Relaxed surfaces of YScO3 (Pnma)

Miller indices refer to the conventional cell with roughly a = 5.8 Å, b = 8.0 Å, c = 5.5 Å. A slab's termination, or an adsorbate's site, needn't be the most stable one. Unless it was free, the lattice is the bulk crystal's, which may come from another functional.

A (121) slab (48 O, 16 Sc and 16 Y atoms), relaxed in r2SCAN:
80
Lattice="7.8751 0 0 -0.413 11.1544 0 0 0 26.0492" pbc="T T F"
O 6.915 9.628 7.733
O 3.876 2.031 7.984
O -0.131 3.539 8.054
O 2.072 5.236 8.148
O 3.996 7.559 8.069
Y 2.042 3.053 8.69
Y 5.802 2.992 8.822
Sc 0.176 5.429 8.799
Sc -0.287 11.049 8.768
Sc 4.129 0.277 8.903
Sc 3.833 5.771 8.935
Y 5.924 8.254 8.943
O 1.833 10.59 8.896
O 6.151 0.807 9.117
Y 2.248 8.429 9.134
O 5.928 5.467 9.189
O 0.246 7.441 9.502
O 4.337 9.575 9.928
O 3.617 3.954 10.023
O 0.979 1.657 10.057
O 3.173 6.805 10.527
O 0.56 4.634 10.619
O 7.342 10.121 10.562
O 3.893 0.984 10.8
O 6.114 2.941 11.017
O 5.911 7.577 11.346
Y 1.913 0.078 11.398
Y 6.036 0.214 11.376
Sc -0.05 8.311 11.541
O 1.949 9.016 11.525
Sc 0.266 2.811 11.635
Y 6.323 5.364 11.575
Sc 4.137 2.864 11.711
Sc 4.032 8.398 11.651
Y 2.28 5.383 11.951
O 2.188 3.027 12.426
O 7.752 1.034 12.592
O 4.432 4.794 12.632
O 0.528 6.639 12.619
O 4.667 9.97 12.834
O 7.353 4.087 13.215
O 3.616 7.418 13.431
O -0.288 9.263 13.418
O 4.68 1.869 13.458
O 1.956 11.03 13.623
Y 1.864 8.674 14.098
Sc 0.42 0.038 14.339
Sc 4.291 0.091 14.414
Sc 0.112 5.659 14.398
O 2.195 5.041 14.524
Sc 4.194 5.746 14.508
Y 5.696 8.693 14.474
Y 6.396 2.689 14.673
Y 2.644 2.825 14.651
O 6.108 6.48 14.704
O 5.905 11.116 15.032
O 0.664 1.918 15.25
O 3.584 9.423 15.43
O 4.678 3.936 15.487
O 0.971 7.252 15.523
O 3.578 1.246 15.992
O 0.527 10.103 16.026
O 7.682 4.482 16.122
O 3.898 6.616 16.547
O 6.281 2.095 16.932
Y 1.896 5.628 16.915
O 6.091 8.59 16.86
Sc 0.428 2.625 17.146
Y 6.096 5.803 17.106
Sc 0.311 8.286 17.114
O 2.311 3.467 17.153
Y 6.218 11.065 17.227
Sc 4.431 3.008 17.281
Sc 3.968 8.628 17.251
Y 2.102 11.004 17.359
O 2.072 8.821 17.901
O 0.148 6.498 17.98
O 4.275 10.518 17.995
O 0.681 0.872 18.065
O 5.104 4.429 18.316

A (100) slab (24 O, 8 Sc and 8 Y atoms), relaxed in r2SCAN:
40
Lattice="5.4206 0 0 0 7.9103 0 0 0 26.0844" pbc="T T F"
O 0.792 4.095 7.958
O 0.792 7.77 7.958
O 3.351 5.933 8.389
Y 0.15 1.978 8.615
Sc 2.6 4.08 8.823
Sc 2.6 7.785 8.823
O 2.264 1.978 8.964
Y 0.009 5.933 8.961
O 4.339 0.543 9.902
O 4.339 3.413 9.902
O 1.744 4.487 10.564
O 1.744 7.379 10.564
Y 2.913 1.978 11.222
O 4.732 5.933 11.242
Sc 0.012 3.99 11.588
Sc 0.012 7.876 11.588
O 0.728 1.978 11.82
Y 2.64 5.933 12.05
O 3.801 0.536 12.744
O 3.801 3.419 12.744
O 1.09 4.491 13.341
O 1.09 7.374 13.341
Y 5.351 1.978 14.034
O 3.438 5.933 14.264
Sc 2.722 0.034 14.496
Sc 2.722 3.921 14.496
O 2.022 1.978 14.842
Y 0.203 5.933 14.863
O 4.454 0.532 15.52
O 4.454 3.423 15.52
O 1.629 4.498 16.182
O 1.629 7.368 16.182
Y 2.719 1.978 17.123
O 4.974 5.933 17.121
Sc 5.311 0.125 17.262
Sc 5.311 3.83 17.262
Y 2.86 5.933 17.469
O 0.64 1.978 17.695
O 3.502 0.14 18.126
O 3.502 3.815 18.126

A (001) slab (48 O, 16 Sc and 16 Y atoms), relaxed in r2SCAN:
80
Lattice="9.7575 0 0 3.0683 9.2625 0 0 0 25.5015" pbc="T T F"
O 8.297 5.382 7.846
O 5.302 6.145 7.788
O 8.515 8.465 7.788
O 8.22 1.595 7.944
O 2.159 4.265 7.944
O 1.254 1.624 8.342
Y 9.601 3.577 8.378
Y 6.161 1.135 8.571
Sc 6.456 4.684 8.581
Y 3.243 6.074 8.571
Sc 9.539 6.91 8.581
Sc 9.552 0.295 8.68
Sc 2.974 2.591 8.68
O 5.062 3.128 8.782
O 11.455 7.745 8.782
Y 6.563 7.783 8.791
O 3.803 0.621 9.651
O 4.472 8.152 9.651
O 7.862 3.591 9.843
O 10.134 5.232 9.843
O 6.263 5.822 10.266
O 8.52 7.452 10.266
O 6.672 0.796 10.63
O 9.422 0.843 10.577
O 2.495 2.887 10.577
O 3.404 5.483 10.63
Y 1.839 0.814 11.144
Y 8.273 5.415 11.238
Sc 8.123 2.279 11.373
Sc 1.541 4.572 11.373
Sc 4.779 6.904 11.367
Sc 7.959 9.201 11.367
Y 4.569 3.68 11.504
Y 11.085 8.386 11.504
O 6.172 8.326 12.012
O 9.567 3.624 12.128
O 6.593 3.273 12.401
O 10.836 6.337 12.401
O 4.385 1.624 12.488
O 3.338 7.914 12.488
O 8.282 0.934 13.031
O 2.767 3.998 13.031
O 4.995 5.618 12.973
O 9.112 8.591 12.973
O 1.426 1.385 13.383
O 7.905 5.926 13.384
Y 6.307 1.412 13.95
Y 2.935 6.023 13.95
Sc 3.194 2.255 14.072
Sc 6.441 4.57 14.083
Sc 9.651 6.889 14.083
Sc 3.113 9.243 14.072
Y 6.6 7.732 14.189
Y 9.92 3.135 14.321
O 4.992 3.112 14.816
O 11.492 7.806 14.816
O 7.734 3.139 14.865
O 10.603 5.212 14.865
O 3.785 0.503 15.173
O 4.591 8.132 15.173
O 6.172 5.916 15.592
O 8.459 7.568 15.592
O 9.503 1.199 15.804
O 2.132 2.922 15.804
Y 1.829 0.828 16.667
O 6.713 0.797 16.659
O 3.39 5.444 16.659
Sc 7.87 2.611 16.762
Sc 11.062 4.916 16.762
Y 4.478 3.444 16.873
Sc 4.788 6.996 16.864
Y 11.338 8.398 16.873
Sc 7.869 9.221 16.864
Y 7.926 5.896 17.048
O 9.333 3.949 17.071
O 6.541 3.917 17.49
O 10.241 6.588 17.49
O 6.628 7.694 17.599
O 3.778 1.511 17.663
O 3.636 8.455 17.663

A (021) slab (48 O, 16 Sc and 16 Y atoms), relaxed in r2SCAN:
80
Lattice="5.7127 0 0 0 13.4202 0 0 0 28.8512" pbc="T T F"
O 3.02 11.843 7.85
O 1.604 8.377 8.319
O 4.324 8.086 8.504
Y 3.048 9.897 8.728
Sc 2.804 6.852 8.81
O 1.216 5.488 8.898
Y 2.391 3.586 9.095
Sc 2.774 13.247 9.073
O 0.372 2.809 9.264
O 3.821 5.155 9.55
O 3.252 1.747 9.896
Y 0.207 8.111 9.954
O 1.135 13.005 10.142
Sc 5.652 4.664 10.194
O 1.603 10.164 10.506
O 4.049 12.636 10.469
Y 5.402 1.302 10.629
O 4.476 9.768 10.677
Sc 5.68 11.404 10.722
O 2.485 7.444 10.783
O 1.822 4.02 11.337
O 5.408 6.371 11.477
O 4.691 3.476 11.769
Y 3.231 5.734 11.897
Sc 2.817 9.191 11.889
Sc 2.916 2.429 12.09
Y 2.534 12.64 12.208
O 1.151 1.308 12.347
O 0.339 11.888 12.624
O 3.996 0.807 12.739
O 1.169 8.699 13.107
O 4.02 8.176 13.309
O 3.213 10.862 13.266
Sc 0.042 6.986 13.419
Y 0.398 3.696 13.481
O 1.757 5.791 13.642
Sc 0.029 0.255 13.772
Y 5.34 10.154 13.875
O 2.59 3.072 14.003
O 4.669 5.335 14.108
O 1.813 13.174 14.743
O 5.446 2.017 14.848
Y 2.484 8.354 14.976
Sc 2.885 4.834 15.08
O 4.614 12.718 15.21
Y 3.254 1.392 15.371
Sc 2.898 11.522 15.432
O 1.164 10.333 15.543
O 0.357 7.646 15.585
O 4.025 9.81 15.744
O 1.139 4.281 16.113
O 3.195 6.62 16.228
O 4.008 3.78 16.505
Y 5.39 5.869 16.643
Sc 0.06 2.66 16.761
Sc 5.674 9.317 16.962
Y 0.374 12.775 16.955
O 1.835 1.612 17.082
O 2.552 12.138 17.374
O 4.678 1.068 17.514
Sc 2.823 7.105 18.13
O 5.341 11.064 18.068
Y 2.546 3.787 18.222
O 1.62 8.741 18.174
O 4.459 8.344 18.345
O 1.192 5.872 18.382
Sc 2.795 0.424 18.657
O 3.991 5.503 18.709
Y 3.063 10.397 18.897
O 0.395 3.342 18.955
O 0.965 13.354 19.302
O 3.228 2.279 19.587
Y 5.247 1.503 19.757
Sc 5.63 5.262 19.779
Sc 5.66 11.656 20.041
O 4.073 13.021 19.953
Y 0.192 8.612 20.123
O 1.468 10.423 20.347
O 4.46 10.131 20.532
O 0.164 6.666 21.001
